Relaxed structures from a DFT study of Pt-Si divacancy in Pt2Si (I4/mmm)

They can include metastable forms and reference structures, such as a clean host or a free molecule. Learned potentials proposed many of the starting structures, and made any amorphous part.

A periodic cell (Pt63Si31), relaxed in r2SCAN:
94
Lattice="0 0 -11.9184 -7.8876 7.8876 5.9592 7.8876 7.8876 -5.9592" pbc="T T T"
Pt 5.916 7.912 -16.386
Si 5.916 5.937 -14.9
Pt 3.956 5.938 -13.394
Pt 1.983 7.891 -13.39
Pt 5.916 7.919 -13.395
Pt 3.997 9.904 -13.389
Pt 2.009 11.822 -13.395
Si 3.944 3.945 -11.92
Si -0.002 7.882 -11.911
Si 3.971 7.923 -11.874
Si 0.009 11.832 -11.921
Pt -0.01 1.979 -10.441
Pt 1.963 3.935 -10.444
Pt -0.01 5.894 -10.442
Pt 3.932 5.912 -10.417
Pt -1.972 7.87 -10.411
Pt 1.968 7.879 -10.418
Pt 5.915 7.917 -10.385
Pt 0.007 9.86 -10.422
Pt 3.988 9.864 -10.393
Pt 1.983 11.841 -10.44
Pt -0.009 13.82 -10.45
Si -1.972 2.048 -8.908
Si 1.944 1.97 -8.93
Si -1.972 5.831 -8.909
Si 1.938 5.899 -8.929
Si 5.915 5.956 -8.94
Si -1.972 9.854 -8.939
Si 2.024 9.865 -8.95
Pt 3.928 5.908 -7.46
Pt 1.974 7.888 -7.462
Pt 5.915 7.92 -7.496
Pt -3.948 9.853 -7.461
Pt 0.004 9.853 -7.46
Pt 3.989 9.871 -7.502
Pt -1.972 11.836 -7.451
Pt 1.961 11.841 -7.471
Pt -0.053 2.016 -7.43
Pt 1.935 3.935 -7.436
Pt -3.892 5.857 -7.432
Pt -0.052 5.857 -7.431
Pt -1.972 7.862 -7.449
Pt -0.012 13.825 -7.435
Si 3.935 3.945 -5.961
Si -3.946 7.873 -5.971
Si 0.002 7.874 -5.971
Si 3.976 7.921 -6.01
Si -0.001 11.833 -5.961
Si 3.955 11.806 -6.014
Si -0.028 0.035 -5.914
Si -3.844 3.924 -5.942
Si -0.1 3.924 -5.942
Pt 1.961 3.953 -4.481
Pt -3.946 5.92 -4.463
Pt 0.002 5.92 -4.463
Pt 3.953 5.932 -4.49
Pt -5.932 7.899 -4.491
Pt -1.972 7.887 -4.466
Pt 1.988 7.899 -4.492
Pt -3.95 9.857 -4.472
Pt 0.006 9.857 -4.472
Pt 3.954 9.867 -4.482
Pt -1.972 11.836 -4.463
Pt 1.981 11.822 -4.484
Pt 0.011 13.799 -4.457
Pt -0.044 1.976 -4.434
Pt -1.972 3.905 -4.429
Si 1.919 1.977 -2.99
Si -5.932 5.935 -2.99
Si -1.972 5.879 -2.98
Si 1.987 5.935 -2.99
Si -1.972 9.861 -2.981
Si 2 9.857 -2.97
Pt -0.046 1.983 -1.543
Pt -1.972 3.918 -1.516
Pt 1.983 3.954 -1.512
Pt -3.947 5.917 -1.502
Pt 0.003 5.916 -1.502
Pt -5.928 7.891 -1.471
Pt -1.972 7.888 -1.493
Pt -3.955 9.862 -1.488
Pt 0.011 9.861 -1.488
Pt -1.972 11.836 -1.497
Pt 0.015 13.795 -1.5
Si -0.032 0.034 -0.051
Si -0.011 3.918 -0.055
Si -3.942 7.882 0.008
Pt -1.971 3.938 1.475
Pt -3.934 5.894 1.476
Pt -5.912 7.879 1.5
Pt -3.951 9.86 1.496
Pt -1.972 11.836 1.486
Si -5.883 5.899 2.99
Pt -5.919 7.888 4.457

A periodic cell (Pt63Si31), relaxed in r2SCAN:
94
Lattice="0 0 -11.9184 -7.8876 7.8876 5.9592 7.8876 7.8876 -5.9592" pbc="T T T"
Pt 5.925 7.905 -16.348
Si 5.943 5.952 -14.84
Pt 3.942 5.914 -13.398
Pt 1.971 7.881 -13.401
Pt 5.952 7.913 -13.363
Pt 3.981 9.909 -13.399
Si -0.006 0.006 -11.911
Si 0.012 3.929 -11.921
Si 3.924 3.923 -11.92
Si -0.004 7.883 -11.91
Si 3.987 7.902 -11.93
Si 0.006 11.845 -11.92
Pt 5.952 7.884 -10.48
Pt 0.001 1.97 -10.407
Pt -1.962 3.928 -10.419
Pt 1.969 3.929 -10.409
Pt -0.001 5.905 -10.424
Pt 3.937 5.91 -10.443
Pt -1.977 7.872 -10.414
Pt 1.979 7.888 -10.438
Pt 0.001 9.864 -10.429
Pt 3.947 9.873 -10.449
Pt -1.963 11.848 -10.41
Pt 1.98 11.848 -10.438
Pt 0 13.812 -10.413
Si 5.941 5.939 -8.996
Si 5.944 9.828 -8.998
Si 1.98 9.866 -8.951
Si 1.938 1.946 -8.877
Si -1.946 2.032 -8.854
Si -1.973 5.834 -8.901
Si 1.961 5.917 -8.93
Si -1.973 9.854 -8.939
Pt -3.926 5.893 -7.471
Pt 3.953 5.923 -7.466
Pt -1.976 7.866 -7.452
Pt 1.986 7.897 -7.451
Pt 5.926 7.883 -7.463
Pt -3.958 9.844 -7.472
Pt 3.969 9.857 -7.472
Pt -0.034 1.97 -7.404
Pt 1.959 3.949 -7.44
Pt -0.036 5.873 -7.443
Pt -0.002 9.858 -7.446
Pt -1.981 11.825 -7.44
Pt 1.977 11.824 -7.446
Pt 0 13.841 -7.407
Si -0.078 3.91 -5.999
Si -3.881 3.967 -6
Si 3.957 3.965 -5.96
Si -3.959 7.876 -5.971
Si 0.002 7.875 -5.971
Si 3.965 7.892 -5.953
Si 3.954 11.81 -5.963
Si -0.001 11.872 -5.961
Pt -0.007 1.944 -4.529
Pt -1.979 3.951 -4.482
Pt 1.964 3.952 -4.506
Pt -3.951 5.923 -4.458
Pt -0.006 5.912 -4.48
Pt 3.961 5.926 -4.452
Pt -5.923 7.888 -4.454
Pt -1.976 7.893 -4.474
Pt 1.977 7.889 -4.47
Pt -3.96 9.848 -4.454
Pt 0.003 9.861 -4.478
Pt 3.96 9.857 -4.451
Pt -1.981 11.824 -4.483
Pt 1.976 11.824 -4.479
Pt 0.003 13.836 -4.514
Si 1.938 1.951 -3.048
Si -1.974 5.924 -2.98
Si 1.97 5.912 -2.989
Si -1.972 9.861 -2.981
Si 1.987 9.859 -2.97
Si -5.936 5.935 -2.937
Pt -0.008 1.972 -1.51
Pt -1.964 3.931 -1.505
Pt 1.968 3.928 -1.519
Pt -3.934 5.903 -1.477
Pt -0.006 5.905 -1.491
Pt -1.976 7.892 -1.475
Pt -3.943 9.87 -1.476
Pt 0.007 9.866 -1.49
Pt -1.963 11.847 -1.508
Pt 1.985 11.847 -1.508
Pt 0.006 13.809 -1.505
Pt -5.943 7.879 -1.448
Si -3.981 7.885 0.008
Pt -5.949 7.885 1.442
Pt -3.934 5.898 1.481
Pt -3.939 9.869 1.477
Si -5.93 5.941 2.932
Pt -5.934 7.896 4.451

A periodic cell (Pt63Si31), relaxed in r2SCAN:
94
Lattice="0 0 -11.9184 -7.8876 7.8876 5.9592 7.8876 7.8876 -5.9592" pbc="T T T"
Pt 5.916 7.921 -16.339
Si 5.916 5.953 -14.901
Pt 5.916 7.936 -13.461
Pt 1.955 3.932 -13.392
Pt 3.934 5.91 -13.426
Pt 4.024 9.906 -13.443
Si 3.97 7.926 -11.992
Si -0.026 0.027 -11.864
Si -0.032 3.92 -11.861
Si 3.94 3.943 -11.919
Si 0 7.884 -11.915
Pt 3.95 5.932 -10.454
Pt 1.992 7.899 -10.454
Pt 5.916 7.89 -10.459
Pt 3.963 9.864 -10.462
Pt 1.998 11.823 -10.461
Pt -0.048 1.978 -10.374
Pt -1.971 3.925 -10.368
Pt 1.974 3.952 -10.417
Pt 0.005 5.921 -10.408
Pt -1.971 7.877 -10.408
Pt 0.007 9.86 -10.432
Pt -1.971 11.832 -10.426
Pt 0.009 13.794 -10.421
Si 1.908 1.976 -8.931
Si -1.971 5.832 -8.906
Si 1.984 5.941 -8.936
Si 5.916 5.928 -8.946
Si 5.916 9.848 -8.948
Si -1.971 9.855 -8.939
Si 1.994 9.863 -8.949
Pt -0.079 2.018 -7.484
Pt 1.958 3.954 -7.465
Pt -3.916 5.888 -7.46
Pt -0.027 5.888 -7.46
Pt -1.971 7.869 -7.451
Pt -3.948 9.854 -7.452
Pt 0.005 9.854 -7.451
Pt -1.971 11.834 -7.456
Pt 0.011 13.798 -7.467
Pt 3.947 5.927 -7.436
Pt 1.996 7.903 -7.434
Pt 5.916 7.889 -7.433
Pt 3.963 9.865 -7.438
Pt 1.99 11.819 -7.433
Si -0.025 0.038 -6.032
Si -3.874 3.931 -6.033
Si -0.068 3.931 -6.033
Si 3.938 3.942 -5.965
Si -3.95 7.88 -5.968
Si 0.007 7.88 -5.968
Si 0.005 11.831 -5.96
Si 3.971 7.914 -5.905
Pt -0.017 1.976 -4.503
Pt -1.971 3.942 -4.508
Pt 1.947 3.936 -4.502
Pt -3.929 5.904 -4.493
Pt -0.014 5.904 -4.493
Pt 3.936 5.906 -4.462
Pt -5.912 7.88 -4.457
Pt -1.971 7.894 -4.474
Pt 1.97 7.88 -4.457
Pt -3.954 9.86 -4.463
Pt 0.012 9.86 -4.463
Pt -1.971 11.835 -4.474
Pt 1.971 11.84 -4.457
Pt -0.005 13.82 -4.494
Pt 3.993 9.866 -4.414
Si 1.951 1.975 -2.99
Si -5.891 5.89 -2.987
Si -1.971 5.916 -2.984
Si 1.948 5.89 -2.987
Si -1.971 9.863 -2.983
Si 2.037 9.864 -2.972
Pt -0.018 1.977 -1.479
Pt -1.971 3.935 -1.501
Pt -3.926 5.893 -1.47
Pt -0.016 5.893 -1.47
Pt -5.905 7.874 -1.511
Pt -1.971 7.89 -1.486
Pt 1.962 7.874 -1.511
Pt -3.957 9.862 -1.503
Pt 0.015 9.862 -1.503
Pt -1.971 11.835 -1.493
Pt 1.987 11.841 -1.505
Pt -0.002 13.814 -1.476
Si -3.942 7.884 0.004
Si 0.007 11.83 -0.006
Si -3.91 3.92 0.058
Pt -3.948 5.921 1.51
Pt -5.935 7.898 1.464
Pt -3.95 9.86 1.486
Si -5.927 5.941 2.982
Pt -5.938 7.903 4.485

A periodic cell (Pt63Si31), relaxed in r2SCAN:
94
Lattice="0 0 -11.9184 -7.8876 7.8876 5.9592 7.8876 7.8876 -5.9592" pbc="T T T"
Pt 5.916 7.914 -16.375
Si 5.916 5.962 -14.913
Pt 5.916 7.953 -13.472
Pt 4.134 10.022 -13.513
Pt 1.969 3.945 -13.398
Pt 3.947 5.927 -13.417
Pt 2.02 7.936 -13.412
Si 3.993 7.955 -11.976
Si 0.013 3.945 -11.875
Si -0.002 7.894 -11.887
Si 0.016 11.833 -11.929
Si -0.002 15.771 -11.888
Pt -0.027 1.964 -10.429
Pt 1.989 3.945 -10.431
Pt -0.027 5.926 -10.429
Pt 3.944 5.937 -10.445
Pt -1.972 7.864 -10.416
Pt 1.992 7.902 -10.441
Pt 5.916 7.898 -10.434
Pt 0.011 9.871 -10.426
Pt 3.961 9.867 -10.43
Pt 1.993 11.833 -10.435
Pt 0.011 13.794 -10.426
Si 1.907 1.978 -8.954
Si 1.907 5.913 -8.954
Si -1.972 9.816 -8.953
Si 5.916 5.919 -8.948
Si 5.916 9.849 -8.91
Si 1.978 9.853 -8.936
Si -1.972 3.945 -8.129
Pt -0.19 2.135 -7.554
Pt -3.754 5.756 -7.554
Pt -0.189 5.755 -7.554
Pt 1.939 3.945 -7.475
Pt 3.925 5.915 -7.458
Pt -5.867 7.842 -7.452
Pt -1.971 7.825 -7.512
Pt 1.924 7.842 -7.452
Pt -3.94 9.851 -7.458
Pt -0.003 9.851 -7.458
Pt -1.972 11.833 -7.472
Pt -0.003 13.815 -7.458
Pt 5.916 7.878 -7.434
Pt 3.934 9.847 -7.426
Pt 1.976 11.833 -7.438
Si -0.049 0.068 -6.017
Si -3.902 3.945 -5.951
Si -0.041 3.945 -5.951
Si 3.928 3.945 -5.97
Si -3.895 7.823 -6.017
Si -0.048 7.823 -6.017
Si -3.932 11.833 -5.963
Si -0.011 11.833 -5.963
Si 3.946 7.883 -5.928
Si 3.932 11.833 -5.916
Pt -0.017 1.979 -4.471
Pt 1.952 3.945 -4.476
Pt -3.926 5.912 -4.471
Pt -0.017 5.911 -4.471
Pt 3.933 5.907 -4.467
Pt -5.896 7.876 -4.482
Pt -1.972 7.88 -4.475
Pt 1.953 7.876 -4.482
Pt -3.943 9.841 -4.486
Pt 0 9.841 -4.486
Pt 3.971 9.851 -4.469
Pt -1.972 11.833 -4.476
Pt 1.955 11.833 -4.472
Pt 0 13.824 -4.486
Pt -1.971 3.945 -4.411
Si 1.966 1.966 -2.977
Si -5.909 5.925 -2.977
Si -1.971 5.929 -2.95
Si 1.966 5.925 -2.977
Si -1.972 9.859 -2.989
Si 2.037 9.865 -2.994
Pt 0.01 1.959 -1.467
Pt -3.953 5.931 -1.467
Pt 0.01 5.931 -1.467
Pt -5.963 7.936 -1.493
Pt -1.971 7.9 -1.474
Pt -3.963 9.862 -1.498
Pt 0.02 9.863 -1.498
Pt -1.972 11.833 -1.495
Pt 2.006 11.833 -1.515
Pt 0.02 13.803 -1.498
Pt -1.972 3.945 -1.447
Si -3.942 7.894 0.031
Pt -1.971 3.945 1.452
Pt -3.916 5.926 1.49
Pt -5.935 7.902 1.478
Pt -3.954 9.871 1.492
Pt -1.972 11.833 1.489
Si -5.851 5.913 2.965

A periodic cell (Pt63Si31), relaxed in r2SCAN:
94
Lattice="0 0 -11.9184 -7.8876 7.8876 5.9592 7.8876 7.8876 -5.9592" pbc="T T T"
Pt 5.931 7.925 -16.339
Si 5.929 5.97 -14.896
Pt 4 9.848 -13.467
Pt 1.958 3.916 -13.394
Pt 3.939 5.895 -13.435
Pt 5.971 7.957 -13.449
Si 3.991 7.902 -11.997
Si -0.015 0.022 -11.866
Si -0.015 3.899 -11.866
Pt 3.963 5.924 -10.46
Pt 1.996 7.882 -10.459
Pt 5.928 7.895 -10.468
Pt 3.955 9.848 -10.464
Pt 1.997 11.815 -10.459
Pt -0.011 1.961 -10.373
Pt -1.957 3.885 -10.379
Pt 1.985 3.937 -10.414
Pt 0.017 5.906 -10.422
Pt -1.963 7.865 -10.428
Pt 0.012 9.849 -10.439
Pt -1.963 11.832 -10.428
Pt 0.017 13.791 -10.422
Si 5.927 5.927 -8.955
Si 1.993 9.849 -8.951
Si 5.912 9.849 -8.953
Si 1.897 1.961 -8.911
Si -1.959 5.84 -8.937
Si 2.005 5.916 -8.942
Si -1.96 9.848 -8.948
Pt -1.916 3.853 -7.49
Pt 1.953 3.905 -7.465
Pt -3.949 5.914 -7.476
Pt 0.018 5.89 -7.471
Pt -1.961 7.863 -7.467
Pt -3.933 9.848 -7.45
Pt 0.012 9.849 -7.458
Pt -1.961 11.834 -7.467
Pt 0.018 13.807 -7.471
Pt 3.968 5.928 -7.439
Pt -5.93 7.893 -7.435
Pt 1.991 7.879 -7.441
Pt 5.93 7.896 -7.444
Pt 3.953 9.849 -7.438
Pt 1.991 11.818 -7.441
Si -0.005 0.057 -6.038
Si -3.897 3.907 -6.038
Si -0.005 3.864 -6.038
Si -3.939 7.877 -5.961
Si 0.007 7.87 -5.971
Si -3.939 11.82 -5.961
Si 0.007 11.827 -5.971
Si 3.979 7.903 -5.911
Si 3.979 11.794 -5.911
Pt 0.006 1.961 -4.513
Pt -1.959 3.915 -4.509
Pt 1.968 3.919 -4.498
Pt -3.925 5.885 -4.501
Pt 0 5.88 -4.507
Pt 3.945 5.902 -4.463
Pt -5.902 7.872 -4.455
Pt -1.963 7.87 -4.479
Pt 1.971 7.868 -4.467
Pt -3.946 9.848 -4.454
Pt 0.009 9.849 -4.472
Pt -1.963 11.827 -4.479
Pt 1.971 11.829 -4.467
Pt 0 13.817 -4.507
Pt 3.986 9.848 -4.427
Si -5.882 5.893 -2.983
Si -1.96 5.883 -2.995
Si 1.955 5.88 -2.993
Si -1.968 9.849 -2.986
Si 2.018 9.849 -2.988
Si 1.955 13.817 -2.993
Pt 0 1.961 -1.507
Pt -1.958 3.914 -1.484
Pt -3.92 5.881 -1.48
Pt -0.004 5.887 -1.479
Pt -5.935 7.904 -1.506
Pt -1.969 7.872 -1.498
Pt 1.974 7.867 -1.513
Pt -3.955 9.849 -1.497
Pt 0.011 9.849 -1.502
Pt -1.969 11.825 -1.498
Pt 1.974 11.831 -1.513
Pt -0.004 13.81 -1.479
Si -3.943 7.87 -0.014
Si 0.008 7.872 -0.006
Si -3.943 11.827 -0.014
Si 0.008 11.825 -0.006
Pt -3.942 5.907 1.496
Pt -5.919 7.891 1.461
Pt -3.929 9.848 1.479
Si -5.906 9.849 2.97
